Relaxed point defects in Hf5ZrN6 (C2/m)

Each is one defect in a periodic cell, named by the atoms that it adds and removes. Nearby atoms may have rearranged, and its site needn't be the most stable one. Unless it was free, the lattice is the bulk crystal's, which may come from another functional.

Mo in place of one Hf atom (Hf29MoN36Zr6), relaxed in r2SCAN:
72
Lattice="0 9.6217 0 8.3328 -4.8108 -0.0039 3.697 0 -10.4764" pbc="T T T"
Hf 9.284 -3.2 -10.472
Hf 6.483 -1.593 -10.463
Hf 3.7 0.04 -10.474
Hf 9.3 -0.029 -10.466
Hf 3.7 6.331 -10.474
N 10.13 -1.644 -9.163
N 7.44 0.019 -9.213
N 4.62 1.612 -9.176
N 10.167 1.641 -9.198
N 7.388 3.181 -9.184
N 10.214 4.803 -9.197
N 7.394 6.424 -9.203
N 4.593 7.991 -9.211
N 4.702 4.865 -9.12
Hf 11.107 -3.201 -7.888
Zr 11.117 -0.021 -7.905
Hf 8.337 1.583 -7.859
Hf 5.524 3.208 -7.899
Zr 8.344 4.82 -7.854
Hf 2.781 8.023 -7.854
Hf 8.288 -1.586 -7.834
Zr 5.584 -0.039 -7.825
Hf 5.575 6.465 -7.833
N 6.438 4.803 -6.551
N 9.284 -3.17 -6.53
N 6.498 -1.647 -6.484
N 3.671 0.023 -6.542
N 9.258 0.001 -6.533
N 6.486 1.659 -6.542
N 3.721 3.185 -6.536
N 9.262 3.177 -6.54
N 3.717 6.413 -6.539
Hf 4.625 -1.586 -5.252
Hf 7.399 -0.003 -5.259
Hf 4.623 1.595 -5.24
Hf 1.853 3.216 -5.237
Hf 7.409 3.225 -5.225
Hf 4.64 4.807 -5.221
Hf 1.852 6.429 -5.237
Hf 7.413 6.406 -5.237
Hf 1.853 9.608 -5.238
N 5.537 3.164 -3.992
N 8.316 -1.625 -3.94
N 5.601 -0.009 -3.928
N 2.75 1.64 -3.947
N 8.322 1.601 -3.937
N 2.777 4.812 -3.944
N 8.368 4.834 -3.936
N 5.551 6.47 -3.936
N 2.774 7.988 -3.936
Zr 6.454 4.772 -2.653
Hf 6.512 -1.603 -2.576
Zr 3.694 0.011 -2.625
Hf 0.928 1.609 -2.587
Hf 6.462 1.654 -2.646
Hf 3.751 3.223 -2.645
Hf 9.254 3.213 -2.625
Zr 0.918 4.787 -2.567
Hf 3.702 6.392 -2.619
N 7.331 0.057 -1.358
N 7.414 -3.202 -1.303
N 4.648 -1.629 -1.293
N 1.823 -0.008 -1.28
N 4.642 1.613 -1.274
N 1.916 3.166 -1.322
N 7.445 3.18 -1.267
N 4.596 4.829 -1.264
N 1.868 6.451 -1.28
Hf 2.752 1.611 -0.003
Hf 5.555 3.219 -0.018
Mo 0.009 3.307 -0.009
Hf 2.733 4.781 -0.009

Mo in place of one Zr atom (Hf30MoN36Zr5), relaxed in r2SCAN:
72
Lattice="0 9.6217 0 8.3328 -4.8108 -0.0039 3.697 0 -10.4764" pbc="T T T"
Hf 6.471 -1.597 -10.472
Hf 6.471 1.597 -10.472
Hf 3.689 3.229 -10.451
Hf 3.689 6.392 -10.451
Hf 9.276 0 -10.438
N 10.155 -1.643 -9.2
N 7.44 0 -9.185
N 4.603 1.633 -9.181
N 10.155 1.643 -9.2
N 7.382 3.166 -9.176
N 4.671 4.811 -9.194
N 10.226 4.811 -9.166
N 7.382 6.455 -9.176
N 4.603 7.988 -9.181
Hf 8.357 -1.583 -7.86
Zr 5.557 0 -7.851
Hf 2.773 1.642 -7.857
Hf 8.357 1.583 -7.86
Hf 5.521 3.228 -7.858
Mo 2.773 4.811 -7.857
Zr 8.321 4.811 -7.868
Hf 5.521 6.394 -7.858
Hf 2.773 7.98 -7.857
N 3.652 0 -6.553
N 9.275 -3.178 -6.538
N 6.497 -1.645 -6.543
N 9.208 0 -6.525
N 6.497 1.645 -6.543
N 3.724 3.168 -6.518
N 9.275 3.178 -6.538
N 6.438 4.811 -6.533
N 3.724 6.454 -6.518
Hf 10.189 -1.581 -5.267
Hf 10.189 1.581 -5.267
Hf 4.602 4.811 -5.281
Hf 4.638 -1.561 -5.217
Hf 1.852 0 -5.239
Hf 7.376 0 -5.225
Hf 4.638 1.561 -5.217
Hf 7.407 3.214 -5.246
Hf 7.407 6.408 -5.246
N 8.327 -1.628 -3.96
N 2.757 1.649 -3.962
N 8.327 1.628 -3.96
N 5.529 3.193 -3.964
N 2.806 4.811 -3.959
N 8.353 4.811 -3.958
N 5.529 6.429 -3.964
N 2.757 7.973 -3.962
N 5.588 0 -3.933
Hf 6.482 -1.59 -2.621
Zr 3.698 0 -2.638
Hf 0.924 1.589 -2.619
Hf 6.482 1.59 -2.621
Hf 3.699 3.22 -2.621
Zr 0.924 4.811 -2.619
Zr 6.483 4.811 -2.604
Hf 3.699 6.401 -2.621
Hf 0.924 8.032 -2.619
N 7.425 -3.162 -1.28
N 4.652 -1.618 -1.278
N 1.828 0 -1.284
N 7.375 0 -1.283
N 4.652 1.618 -1.278
N 1.855 3.183 -1.283
N 7.425 3.162 -1.28
N 4.593 4.811 -1.309
N 1.855 6.439 -1.283
Hf 5.544 3.25 -0.025
Hf 2.805 4.811 -0.017
Hf 8.329 4.811 -0.003
Hf 5.544 6.372 -0.025

Mo in place of one N atom (Hf30MoN35Zr6), relaxed in r2SCAN:
72
Lattice="0 9.6217 0 8.3328 -4.8108 -0.0039 3.697 0 -10.4764" pbc="T T T"
Hf 3.688 0.002 -10.377
Hf 6.482 4.813 -10.449
N 10.113 -1.559 -9.331
N 7.499 0.002 -9.322
N 10.113 1.563 -9.332
N 4.631 1.645 -9.156
N 7.394 3.175 -9.179
N 4.665 4.813 -9.172
N 7.394 6.45 -9.179
N 4.631 7.98 -9.156
N 10.203 4.813 -9.145
Hf 8.331 -1.578 -7.881
Zr 11.097 0.002 -7.895
Hf 8.331 1.582 -7.881
Hf 5.544 3.208 -7.862
Zr 8.343 4.813 -7.877
Hf 5.544 6.418 -7.862
Hf 10.912 -2.836 -7.801
Zr 5.929 0.002 -7.807
Hf 10.912 2.84 -7.801
Mo 3.694 0.002 -7.243
N 9.185 -3.142 -6.479
N 6.55 -1.689 -6.484
N 9.235 0.002 -6.496
N 6.55 1.693 -6.484
N 9.185 3.146 -6.479
N 3.732 3.282 -6.462
N 6.461 4.813 -6.507
N 3.732 6.344 -6.462
Hf 4.613 -1.566 -5.251
Hf 1.893 0.002 -5.252
Hf 4.613 1.57 -5.251
Hf 7.415 -3.211 -5.199
Hf 7.412 0.002 -5.205
Hf 1.836 3.232 -5.181
Hf 7.415 3.215 -5.199
Hf 4.639 4.813 -5.199
Hf 1.836 6.394 -5.181
N 8.319 -1.635 -3.91
N 5.614 0.002 -3.92
N 8.319 1.639 -3.91
N 2.746 1.665 -3.928
N 5.532 3.178 -3.937
N 2.823 4.813 -3.917
N 8.378 4.813 -3.94
N 5.532 6.448 -3.937
N 2.745 7.961 -3.928
Zr 3.69 0.002 -2.673
Hf 6.485 -1.625 -2.621
Hf 0.92 1.58 -2.587
Hf 6.485 1.628 -2.621
Hf 3.711 3.217 -2.606
Zr 0.933 4.813 -2.614
Zr 6.491 4.813 -2.563
Hf 3.711 6.409 -2.606
Hf 0.92 8.046 -2.587
N 7.442 -3.175 -1.252
N 4.641 -1.634 -1.317
N 1.821 0.002 -1.252
N 7.386 0.002 -1.332
N 4.641 1.637 -1.317
N 1.872 3.187 -1.297
N 7.442 3.179 -1.252
N 4.583 4.813 -1.284
N 1.872 6.438 -1.297
Hf 5.56 0.002 -0.053
Hf 2.786 -1.607 -0.015
Hf 2.786 1.61 -0.015
Hf 0.016 3.226 0.001
Hf 5.557 3.232 -0.017
Hf 0.016 6.399 0.001
Hf 5.557 6.393 -0.017
